Relaxed structures from a DFT study of Mg on Ga's site at the intrinsic stacking fault on (111) in GaAs (F-43m)

They can include metastable forms, forms that only their symmetry keeps from distorting, and reference structures, such as a clean host or a free molecule. Many lattices were held, and may come from another functional. Learned potentials proposed many of the starting structures, and made any amorphous part.

A periodic cell with the fault and a point defect at one site (96 As, 95 Ga and 1 Mg atoms, charge -1), relaxed in r2SCAN:
192
Lattice="12.0318 -6.9465 0 0 13.8931 0 0 0 26.2312" pbc="T T T"
As 6.014 -3.473 2.436
As 10.029 -3.474 2.44
As 0.001 0 2.44
As 4.01 0 2.44
As 8.02 0.001 2.436
As 2.005 3.473 2.439
As 6.014 3.472 2.442
As 10.028 3.474 2.437
As 0 6.945 2.436
As 4.011 6.945 2.436
As 8.023 6.948 2.436
As 2.005 10.422 2.442
Ga 8.02 -4.629 3.256
Ga 2.006 -1.155 3.267
Ga 6.016 -1.157 3.26
Ga 10.025 -1.157 3.256
Ga 0.003 2.315 3.266
Ga 4.009 2.315 3.266
Ga 8.023 2.317 3.257
Ga 2.006 5.789 3.26
Ga 6.019 5.79 3.257
Ga 10.027 5.789 3.261
Ga 0.001 9.26 3.257
Ga 4.01 9.26 3.257
As 8.018 -4.628 5.707
As 2.005 -1.153 5.719
As 6.014 -1.157 5.712
As 10.023 -1.157 5.707
As 0.004 2.313 5.718
As 4.007 2.313 5.719
As 8.025 2.318 5.708
As 2.005 5.788 5.712
As 6.02 5.79 5.707
As 10.028 5.79 5.713
As 0.001 9.259 5.708
As 4.01 9.259 5.707
Ga 10.023 -5.784 6.53
Ga 8.019 -2.314 6.535
Ga 12.026 -2.314 6.529
Ga 6.021 1.163 6.53
Ga 10.028 1.158 6.531
Ga 4.017 4.633 6.529
Ga 8.023 4.632 6.536
Ga 2.006 8.102 6.535
Ga 6.016 8.105 6.53
Ga 0.002 11.572 6.531
Ga 4.009 11.572 6.53
Ga 2.006 1.158 6.571
As 10.02 -5.785 8.975
As 8.021 -2.316 8.986
As 12.025 -2.311 8.974
As 2.006 1.157 9.019
As 6.024 1.162 8.975
As 10.026 1.158 8.98
As 4.018 4.636 8.974
As 8.022 4.631 8.987
As 2.005 8.105 8.987
As 6.016 8.104 8.98
As 0 11.569 8.976
As 4.011 11.57 8.975
Ga 10.028 -3.474 9.816
Ga 4.039 -0.015 9.818
Ga 8.024 0.001 9.811
Ga 12.029 0.001 9.81
Ga 2.006 3.505 9.818
Ga 6.016 3.473 9.817
Ga 10.028 3.47 9.811
Ga 4.013 6.948 9.81
Ga 8.02 6.949 9.81
Ga 12.005 6.931 9.819
Ga 2.006 10.421 9.817
Ga 6.016 10.417 9.81
As 4.084 -0.041 12.246
As 2.005 3.557 12.245
As 11.96 6.905 12.247
As 10.044 -3.484 12.282
As 8.048 -0.01 12.275
As 12.024 0.028 12.275
As 5.998 3.464 12.282
As 10.006 3.453 12.276
As 7.994 6.938 12.275
As 4.016 6.975 12.275
As 2.005 10.44 12.283
As 6.036 10.399 12.275
Ga 4.046 -2.312 13.081
Ga 8.035 -2.325 13.09
Ga 6.031 1.125 13.081
Mg 2.007 1.158 13.094
Ga 10.026 1.157 13.101
Ga 8.006 4.622 13.091
Ga 11.996 4.636 13.081
Ga 0.021 4.659 13.082
Ga 3.989 4.66 13.081
Ga 2.004 8.121 13.09
Ga 6.015 8.103 13.101
Ga 10.012 8.071 13.082
As 4.014 -2.305 15.562
As 8.023 -2.317 15.563
As 2.005 1.158 15.648
As 6.008 1.15 15.562
As 10.025 1.158 15.572
As 0.011 4.629 15.562
As 4 4.629 15.562
As 8.019 4.63 15.564
As 12.03 4.642 15.562
As 2.004 8.106 15.564
As 6.016 8.103 15.572
As 10.036 8.097 15.562
Ga 6.011 -3.469 16.382
Ga 10.033 -3.476 16.371
Ga 0.016 0.009 16.417
Ga 3.995 0.009 16.417
Ga 8.013 0.001 16.381
Ga 2.006 3.455 16.417
Ga 6.009 3.47 16.371
Ga 10.032 3.479 16.382
Ga 0.001 6.94 16.382
Ga 4.009 6.94 16.381
Ga 8.03 6.949 16.382
Ga 2.006 10.427 16.371
As 6.02 -3.475 18.843
As 10.03 -3.476 18.836
As 8.022 -0.004 18.843
As 6.011 3.47 18.835
As 10.021 3.474 18.844
As 4.008 6.949 18.843
As 8.019 6.941 18.843
As 0.001 6.95 18.844
As 2.005 10.424 18.836
As 4.026 -0.009 18.871
As 2.005 3.491 18.871
As 12.018 6.938 18.872
Ga 8.026 -4.634 19.655
Ga 2.006 -1.156 19.665
Ga 6.025 -1.165 19.676
Ga 10.029 -1.161 19.655
Ga 0.002 2.315 19.665
Ga 4.008 2.314 19.664
Ga 8.016 2.313 19.655
Ga 2.004 5.8 19.676
Ga 6.012 5.785 19.655
Ga 10.019 5.784 19.677
Ga 0 9.267 19.656
Ga 4.01 9.266 19.655
As 8.023 -4.633 22.117
As 12.03 -4.63 22.124
As 6.023 -1.162 22.132
As 10.028 -1.159 22.117
As 4.012 2.316 22.124
As 8.019 2.314 22.117
As 2.005 5.797 22.132
As 6.014 5.787 22.117
As 10.019 5.784 22.133
As -0.001 9.264 22.117
As 4.01 9.263 22.117
As 2.005 12.733 22.124
Ga 10.026 -5.79 22.94
Ga 4.012 -2.316 22.94
Ga 8.027 -2.32 22.942
Ga 2.005 1.157 22.938
Ga 6.016 1.157 22.941
Ga 10.026 1.157 22.934
Ga 0 4.632 22.94
Ga 4.01 4.631 22.94
Ga 8.014 4.627 22.944
Ga 2.005 8.111 22.943
Ga 6.016 8.104 22.933
Ga -0.001 11.578 22.941
As 10.026 -5.789 25.397
As 4.011 -2.316 25.397
As 8.024 -2.317 25.398
As 2.005 1.158 25.395
As 6.016 1.158 25.397
As 10.027 1.158 25.392
As 0 4.632 25.396
As 4.011 4.631 25.397
As 8.018 4.629 25.399
As 2.005 8.108 25.399
As 6.016 8.104 25.392
As 0 11.577 25.397
Ga 6.017 -3.474 26.214
Ga 10.029 -3.474 26.218
Ga 0 0 26.216
Ga 4.011 0 26.216
Ga 8.022 0 26.214
Ga 2.005 3.473 26.216
Ga 6.014 3.472 26.22
Ga 10.026 3.473 26.215
Ga 0 6.947 26.214
Ga 4.011 6.947 26.213
Ga 8.021 6.947 26.214
Ga 2.006 10.423 26.219

A periodic cell with the fault and a point defect at one site (96 As, 95 Ga and 1 Mg atoms, charge -1), relaxed in r2SCAN:
192
Lattice="12.0318 -6.9465 0 0 13.8931 0 0 0 26.2312" pbc="T T T"
As 6.007 -3.468 2.43
As 10.027 -3.476 2.437
As 0 0 2.443
As 4.008 0 2.438
As 8.021 0 2.441
As 2.004 3.471 2.437
As 6.024 3.478 2.43
As 10.028 3.475 2.437
As 0 6.936 2.43
As 4.01 6.946 2.441
As 8.024 6.947 2.437
As 2.003 10.421 2.437
Ga 8.011 -4.625 3.245
Ga 4.021 2.321 3.245
Ga 0 9.25 3.245
Ga 2.004 -1.157 3.273
Ga 6.012 -1.155 3.262
Ga 10.026 -1.162 3.262
Ga 0 2.314 3.273
Ga 8.025 2.317 3.261
Ga 2.006 5.784 3.262
Ga 6.02 5.791 3.261
Ga 10.028 5.789 3.273
Ga 4.007 9.264 3.261
As 8.005 -4.622 5.686
As 1.998 -1.154 5.721
As 6.01 -1.154 5.714
As 10.027 -1.165 5.714
As 0 2.305 5.721
As 4.027 2.325 5.687
As 8.027 2.319 5.713
As 2.005 5.781 5.714
As 6.022 5.792 5.713
As 10.035 5.793 5.721
As 0 9.243 5.687
As 4.004 9.265 5.713
Ga 9.997 -5.771 6.54
Ga 4.002 -2.31 6.541
Ga 8.014 -2.315 6.53
Ga 2.036 1.175 6.54
Ga 6.02 1.164 6.53
Ga 10.03 1.151 6.53
Ga 0 4.619 6.541
Ga 4.018 4.631 6.53
Ga 8.031 4.637 6.541
Ga 2.002 8.097 6.53
Ga 6.012 8.111 6.53
Ga 0.001 11.542 6.539
As 9.965 -5.754 8.957
As 3.997 -2.308 8.994
As 8.002 -2.299 8.983
As 10.023 1.132 8.983
As 2.068 1.193 8.958
As 6.041 1.167 8.983
As 0 4.614 8.994
As 4.031 4.647 8.983
As 8.036 4.639 8.994
As 2.01 8.078 8.983
As 5.992 8.113 8.983
As 0 11.505 8.957
Ga 6.003 -3.466 9.8
Ga 9.994 -3.48 9.786
Mg 0.001 -0.001 9.816
Ga 4.023 0.031 9.786
Ga 8.022 0 9.802
Ga 10.049 3.448 9.786
Ga 2.039 3.467 9.787
Ga 6.03 3.481 9.8
Ga 0.001 6.931 9.8
Ga 4.012 6.946 9.802
Ga 8.011 6.978 9.786
Ga 1.984 10.394 9.786
As 6.016 -3.473 12.274
As 10.026 -3.485 12.268
As 4.002 0.006 12.268
As 8.022 0 12.274
As 2.007 3.461 12.269
As 6.017 3.474 12.274
As 10.038 3.478 12.268
As 0 6.946 12.274
As 4.011 6.946 12.274
As 8.032 6.954 12.268
As 1.996 10.424 12.268
As 0.001 -0.001 12.359
Ga 10.043 -5.798 13.131
Ga 4.005 -2.313 13.085
Ga 8.029 -2.319 13.092
Ga 1.99 1.148 13.132
Ga 6.009 1.153 13.092
Ga 10.026 1.166 13.092
Ga 0 4.624 13.086
Ga 4.003 4.627 13.092
Ga 8.027 4.634 13.085
Ga 2.006 8.112 13.092
Ga 6.023 8.099 13.092
Ga 0.001 11.595 13.131
As 10.016 -5.781 15.598
As 4.009 -2.314 15.564
As 8.022 -2.315 15.567
As 2.019 1.165 15.599
As 6.018 1.158 15.567
As 10.028 1.157 15.567
As 0.001 4.628 15.564
As 4.012 4.632 15.567
As 8.026 4.633 15.564
As 2.007 8.104 15.567
As 6.016 8.105 15.566
As 0.001 11.563 15.598
Ga 6.015 -3.471 16.383
Ga 10.026 -3.467 16.398
Ga 0.001 0 16.385
Ga 4.018 -0.001 16.398
Ga 8.023 0.001 16.384
Ga 2.009 3.479 16.398
Ga 6.02 3.475 16.383
Ga 10.024 3.469 16.398
Ga 0.002 6.944 16.383
Ga 4.012 6.947 16.384
Ga 8.017 6.946 16.397
Ga 2.011 10.416 16.398
As 6.017 -3.473 18.843
As 0 0 18.846
As 8.022 0 18.844
As 6.016 3.473 18.843
As 0 6.947 18.843
As 4.011 6.947 18.844
As 10.027 -3.468 18.853
As 4.015 -0.003 18.853
As 2.006 3.478 18.854
As 10.023 3.471 18.853
As 8.017 6.944 18.853
As 2.01 10.418 18.853
Ga 8.021 -4.631 19.663
Ga 2.005 -1.157 19.664
Ga 6.02 -1.16 19.667
Ga 10.027 -1.154 19.667
Ga 0.001 2.314 19.664
Ga 4.012 2.316 19.664
Ga 8.018 2.314 19.667
Ga 2.006 5.793 19.667
Ga 6.013 5.787 19.666
Ga 10.028 5.789 19.664
Ga 0.001 9.262 19.664
Ga 4.015 9.26 19.667
As 8.021 -4.631 22.121
As 2.005 -1.158 22.121
As 6.018 -1.159 22.123
As 10.026 -1.156 22.123
As 0 2.315 22.121
As 4.01 2.315 22.122
As 8.019 2.314 22.123
As 2.005 5.791 22.123
As 6.013 5.788 22.122
As 10.027 5.789 22.12
As 0 9.262 22.122
As 4.012 9.261 22.123
Ga 10.027 -5.789 22.941
Ga 4.01 -2.315 22.938
Ga 8.022 -2.316 22.943
Ga 2.005 1.158 22.942
Ga 6.015 1.157 22.943
Ga 10.026 1.159 22.943
Ga 0 4.631 22.938
Ga 4.01 4.631 22.943
Ga 8.021 4.631 22.938
Ga 2.006 8.105 22.944
Ga 6.017 8.104 22.943
Ga 0 11.578 22.941
As 10.027 -5.789 25.396
As 4.008 -2.314 25.391
As 8.021 -2.316 25.397
As 2.004 1.157 25.396
As 6.015 1.157 25.397
As 10.026 1.158 25.397
As 0 4.628 25.391
As 4.009 4.631 25.397
As 8.023 4.632 25.39
As 2.005 8.105 25.398
As 6.016 8.104 25.397
As 0 11.578 25.396
Ga 6.012 -3.471 26.212
Ga 10.027 -3.474 26.217
Ga -0.001 0 26.222
Ga 4.009 -0.001 26.218
Ga 8.021 0 26.219
Ga 2.004 3.473 26.218
Ga 6.019 3.476 26.212
Ga 10.026 3.475 26.217
Ga 0 6.942 26.212
Ga 4.011 6.947 26.219
Ga 8.022 6.946 26.217
Ga 2.005 10.421 26.218

A periodic cell with the fault and a point defect at one site (96 As, 95 Ga and 1 Mg atoms, charge -1), relaxed in r2SCAN:
192
Lattice="12.0318 -6.9465 0 0 13.8931 0 0 0 26.2312" pbc="T T T"
As 6.02 -3.475 2.443
As 10.027 -3.473 2.44
As 0.001 0 2.438
As 4.012 0 2.44
As 8.022 0 2.436
As 2.006 3.473 2.44
As 6.013 3.471 2.443
As 10.027 3.473 2.44
As 4.011 6.946 2.435
As 8.022 6.946 2.44
As 0.001 6.95 2.442
As 2.006 10.419 2.44
Ga 8.025 -4.633 3.263
Ga 2.006 -1.158 3.26
Ga 6.018 -1.158 3.258
Ga 10.027 -1.157 3.257
Ga 0.001 2.315 3.259
Ga 4.009 2.314 3.263
Ga 8.022 2.315 3.257
Ga 2.007 5.789 3.257
Ga 6.016 5.788 3.257
Ga 10.028 5.789 3.26
Ga 0.001 9.265 3.263
Ga 4.012 9.261 3.257
As 8.023 -4.633 5.717
As 2.004 -1.158 5.715
As 6.016 -1.157 5.711
As 10.026 -1.158 5.711
As 0 2.314 5.714
As 4.009 2.314 5.717
As 8.022 2.315 5.711
As 2.007 5.788 5.711
As 6.016 5.789 5.711
As 10.027 5.789 5.715
As 0 9.264 5.717
As 4.01 9.261 5.711
Ga 10.029 -5.79 6.542
Ga 4.012 -2.316 6.531
Ga 8.02 -2.315 6.533
Ga 2.003 1.156 6.543
Ga 6.018 1.159 6.533
Ga 10.028 1.156 6.533
Ga 0.001 4.632 6.53
Ga 4.013 4.631 6.533
Ga 8.021 4.63 6.531
Ga 2.005 8.102 6.533
Ga 6.015 8.105 6.533
Ga 0 11.58 6.543
As 10.03 -5.79 8.993
As 4.011 -2.316 8.981
As 8.019 -2.314 8.983
As 2.002 1.156 8.993
As 6.018 1.159 8.983
As 10.027 1.155 8.983
As 0 4.632 8.98
As 4.013 4.632 8.982
As 8.02 4.63 8.98
As 2.005 8.102 8.983
As 6.014 8.106 8.983
As 0 11.581 8.994
Ga 6.015 -3.473 9.814
Ga 10.026 -3.469 9.808
Ga 0 0 9.848
Ga 4.015 -0.001 9.808
Ga 8.021 0 9.812
Ga 2.007 3.478 9.808
Ga 6.017 3.474 9.814
Ga 10.024 3.47 9.809
Ga 0 6.946 9.814
Ga 4.011 6.947 9.812
Ga 8.017 6.946 9.808
Ga 2.008 10.417 9.809
As 6.015 -3.474 12.278
As 10.026 -3.464 12.266
As 0 0.001 12.309
As 4.018 -0.004 12.266
As 8.02 0 12.273
As 2.005 3.482 12.265
As 6.015 3.472 12.278
As 10.019 3.468 12.266
As -0.001 6.948 12.278
As 4.01 6.946 12.273
As 8.013 6.942 12.266
As 2.012 10.415 12.267
Ga 9.998 -5.773 13.111
Ga 4.009 -2.316 13.109
Ga 8.02 -2.314 13.105
Ga 2.031 1.173 13.111
Ga 6.016 1.155 13.105
Ga 10.023 1.157 13.105
Ga -0.001 4.631 13.109
Ga 4.009 4.633 13.105
Ga 8.021 4.631 13.109
Ga 2.007 8.103 13.105
Ga 6.013 8.102 13.105
Ga -0.001 11.547 13.111
As 9.953 -5.746 15.539
As 2.078 1.201 15.539
As 0 11.493 15.54
As 3.996 -2.307 15.574
As 8.002 -2.298 15.57
As 10.02 1.132 15.57
As 6.042 1.164 15.57
As 0 4.615 15.573
As 4.03 4.65 15.57
As 8.035 4.638 15.573
As 2.013 8.079 15.57
As 5.991 8.111 15.57
Ga 6.002 -3.465 16.38
Ga 9.995 -3.475 16.37
Mg 0 0.001 16.369
Ga 4.024 0.029 16.37
Ga 8.022 0 16.389
Ga 10.045 3.448 16.37
Ga 2.037 3.471 16.37
Ga 6.03 3.48 16.38
Ga 0.001 6.931 16.38
Ga 4.012 6.947 16.389
Ga 8.008 6.975 16.37
Ga 1.987 10.394 16.371
As 6.016 -3.474 18.841
As 10.033 -3.478 18.838
As 4.002 -0.003 18.838
As 8.021 -0.001 18.848
As 2 3.468 18.838
As 6.017 3.473 18.841
As 10.028 3.481 18.838
As 0 6.946 18.841
As 4.011 6.947 18.848
As 8.029 6.943 18.838
As 2.003 10.428 18.838
As 0.001 0 18.914
Ga 8.026 -4.634 19.649
Ga 4.007 2.313 19.649
Ga 0 9.267 19.649
Ga 6.007 -1.155 19.654
Ga 10.028 -1.167 19.654
Ga 1.988 -1.148 19.686
Ga 0 2.296 19.686
Ga 8.028 2.32 19.654
Ga 2.004 5.78 19.653
Ga 6.025 5.792 19.654
Ga 10.045 5.799 19.686
Ga 4.003 9.268 19.654
As 8.024 -4.633 22.114
As 2.021 -1.166 22.142
As 6.019 -1.162 22.118
As 10.029 -1.156 22.117
As 0.001 2.333 22.141
As 4.01 2.314 22.114
As 8.019 2.315 22.118
As 2.005 5.792 22.117
As 6.016 5.785 22.118
As 10.012 5.78 22.141
As 0.001 9.264 22.114
As 4.015 9.262 22.118
Ga 10.03 -5.79 22.937
Ga 8.026 -2.318 22.931
Ga 2.005 1.157 22.938
Ga 6.014 1.155 22.932
Ga 10.028 1.161 22.931
Ga 4.009 4.629 22.931
Ga 2.007 8.108 22.931
Ga 6.02 8.102 22.932
Ga 0.001 11.58 22.938
Ga 4.02 -2.32 22.95
Ga 0.001 4.641 22.95
Ga 8.014 4.625 22.95
As 10.026 -5.789 25.397
As 4.019 -2.32 25.406
As 8.024 -2.316 25.392
As 2.008 1.158 25.397
As 6.016 1.156 25.393
As 10.027 1.159 25.392
As 0.001 4.639 25.406
As 4.01 4.63 25.393
As 8.015 4.627 25.406
As 2.007 8.106 25.392
As 6.018 8.103 25.393
As 0.001 11.576 25.397
Ga 6.023 -3.477 26.218
Ga 10.028 -3.473 26.214
Ga 0.001 0 26.212
Ga 4.012 -0.001 26.215
Ga 8.023 0 26.21
Ga 2.006 3.474 26.214
Ga 6.011 3.47 26.218
Ga 10.027 3.473 26.215
Ga 4.012 6.946 26.21
Ga 8.022 6.946 26.215
Ga 0.002 6.953 26.218
Ga 2.007 10.42 26.215

A periodic cell with the fault and a point defect at one site (96 As, 95 Ga and 1 Mg atoms, charge -1), relaxed in r2SCAN:
192
Lattice="12.0318 -6.9465 0 0 13.8931 0 0 0 26.2312" pbc="T T T"
Ga 0.015 0.009 0.006
Ga 3.996 0.009 0.007
Ga 2.006 3.456 0.006
As 6.02 -3.473 2.435
As 10.028 -3.474 2.432
As 8.024 -0.002 2.435
As 6.015 3.472 2.431
As 10.024 3.474 2.435
As 0.002 6.95 2.434
As 4.009 6.95 2.435
As 8.02 6.944 2.435
As 2.006 10.422 2.432
As 4.028 -0.009 2.462
As 2.006 3.492 2.461
As 12.016 6.938 2.461
Ga 8.024 -4.632 3.249
Ga 10.031 -1.159 3.249
Ga 8.019 2.314 3.249
Ga 6.014 5.788 3.249
Ga 0 9.266 3.249
Ga 4.012 9.266 3.249
Ga 2.006 -1.156 3.255
Ga 6.027 -1.163 3.269
Ga 0.002 2.315 3.255
Ga 4.01 2.316 3.255
Ga 2.006 5.8 3.269
Ga 10.018 5.784 3.269
As 8.023 -4.632 5.711
As 2.006 -1.16 5.715
As 6.024 -1.162 5.725
As 10.029 -1.158 5.71
As -0.001 2.316 5.715
As 4.013 2.316 5.715
As 8.021 2.315 5.71
As 2.006 5.797 5.724
As 6.015 5.788 5.71
As 10.02 5.785 5.725
As 0 9.263 5.71
As 4.012 9.263 5.71
Ga 10.027 -5.789 6.532
Ga 4.013 -2.315 6.532
Ga 8.028 -2.319 6.536
Ga 2.006 1.158 6.529
Ga 6.017 1.158 6.532
Ga 10.028 1.158 6.527
Ga 0.001 4.632 6.532
Ga 4.011 4.632 6.532
Ga 8.016 4.628 6.537
Ga 2.006 8.111 6.536
Ga 6.017 8.104 6.527
Ga 0.001 11.578 6.532
As 10.027 -5.789 8.988
As 4.012 -2.316 8.987
As 8.025 -2.318 8.991
As 2.006 1.157 8.985
As 6.017 1.158 8.988
As 10.027 1.157 8.983
As 0.001 4.631 8.987
As 4.012 4.631 8.987
As 8.019 4.629 8.991
As 2.006 8.107 8.99
As 6.017 8.104 8.983
As 0.001 11.577 8.988
Ga 6.017 -3.474 9.81
Ga 10.03 -3.474 9.816
Ga 0.002 0 9.812
Ga 4.012 0 9.812
Ga 8.023 0.001 9.811
Ga 2.007 3.473 9.811
Ga 6.016 3.472 9.817
Ga 10.028 3.472 9.811
Ga 0 6.947 9.81
Ga 4.013 6.946 9.811
Ga 8.022 6.947 9.811
Ga 2.007 10.422 9.816
As 10.026 -3.474 12.281
As 0.001 0 12.278
As 4.011 0 12.277
As 8.022 0.001 12.276
As 12.03 -0.002 12.275
As 2.006 3.472 12.277
As 6.017 3.473 12.281
As 10.029 3.471 12.276
As 4.013 6.945 12.276
As 8.021 6.948 12.276
As 2.006 10.418 12.281
As 6.014 10.418 12.276
Ga 10.027 -5.791 13.108
Ga 4.011 -2.315 13.107
Ga 8.017 -2.314 13.102
Ga 2.006 1.157 13.111
Ga 6.016 1.156 13.108
Ga 10.027 1.157 13.109
Ga 0.001 4.63 13.107
Ga 4.01 4.63 13.108
Ga 8.025 4.632 13.102
Ga 2.005 8.098 13.102
Ga 6.016 8.104 13.109
Ga 0 11.578 13.107
As 10.029 -5.788 15.57
As 4.009 -2.314 15.57
As 8.012 -2.31 15.562
As 2.006 1.157 15.574
As 6.014 1.159 15.57
As 10.027 1.157 15.572
As 0.001 4.628 15.57
As 4.011 4.628 15.57
As 8.032 4.637 15.562
As 2.006 8.092 15.562
As 6.016 8.104 15.573
As 0.003 11.579 15.57
Ga 6.012 -3.472 16.396
Ga 10.016 -3.466 16.38
Ga 0.002 0 16.406
Ga 4.01 0.001 16.407
Ga 8.019 0.003 16.396
Ga 2.006 3.472 16.407
Ga 6.029 3.48 16.38
Ga 10.032 3.474 16.395
Ga 0 6.942 16.396
Ga 4.013 6.941 16.396
Ga 8.025 6.95 16.396
Ga 2.006 10.406 16.38
As 6.009 -3.47 18.846
As 10.01 -3.464 18.821
As 8.015 0.004 18.846
As 6.032 3.483 18.821
As 10.032 3.476 18.846
As -0.001 6.94 18.846
As 4.011 6.94 18.846
As 8.027 6.951 18.846
As 2.005 10.401 18.821
As 0.007 0.005 18.853
As 4.002 0.005 18.854
As 2.005 3.464 18.854
Ga 8.016 -4.624 19.664
Ga 12.001 -4.613 19.673
Ga 6.006 -1.152 19.67
Ga 10.019 -1.157 19.664
Ga 4.041 2.334 19.672
Ga 8.026 2.322 19.664
Ga 2.005 5.778 19.671
Ga 6.024 5.79 19.664
Ga 10.036 5.794 19.67
Ga 0.003 9.255 19.664
Ga 4.007 9.255 19.664
Ga 2.004 12.701 19.671
As 11.968 -4.594 22.092
As 6.001 -1.149 22.124
As 10.006 -1.142 22.119
As 8.044 2.324 22.119
As 12.027 2.291 22.119
As 4.075 2.352 22.091
As 2.005 5.773 22.124
As 6.035 5.805 22.119
As 10.04 5.797 22.124
As 4.014 9.238 22.119
As 7.997 9.271 22.119
As 2.006 12.662 22.09
Ga 10.015 -5.76 22.916
Ga 8.006 -2.307 22.93
Ga 12.001 -2.319 22.916
Mg 2.006 1.158 22.939
Ga 6.027 1.187 22.916
Ga 10.027 1.158 22.932
Ga 4.042 4.627 22.915
Ga 8.036 4.639 22.929
Ga 2.005 8.088 22.929
Ga 6.016 8.105 22.932
Ga 0.02 11.554 22.916
Ga 3.991 11.553 22.916
As 10.034 -5.791 25.386
As 4.009 -2.307 25.386
As 8.02 -2.315 25.391
As 6.008 1.155 25.386
As 10.026 1.158 25.393
As 0.006 4.626 25.387
As 4.005 4.626 25.385
As 8.022 4.631 25.391
As 2.005 8.104 25.391
As 6.016 8.104 25.394
As 0.001 11.586 25.386
As 2.005 1.157 25.478
Ga 6.008 -3.468 26.202
Ga 10.031 -3.475 26.199
Ga 8.013 0.005 26.203
Ga 6.012 3.471 26.198
Ga 10.034 3.479 26.203
Ga 0.001 6.938 26.201
Ga 4.01 6.938 26.202
Ga 8.03 6.951 26.202
Ga 2.005 10.426 26.198
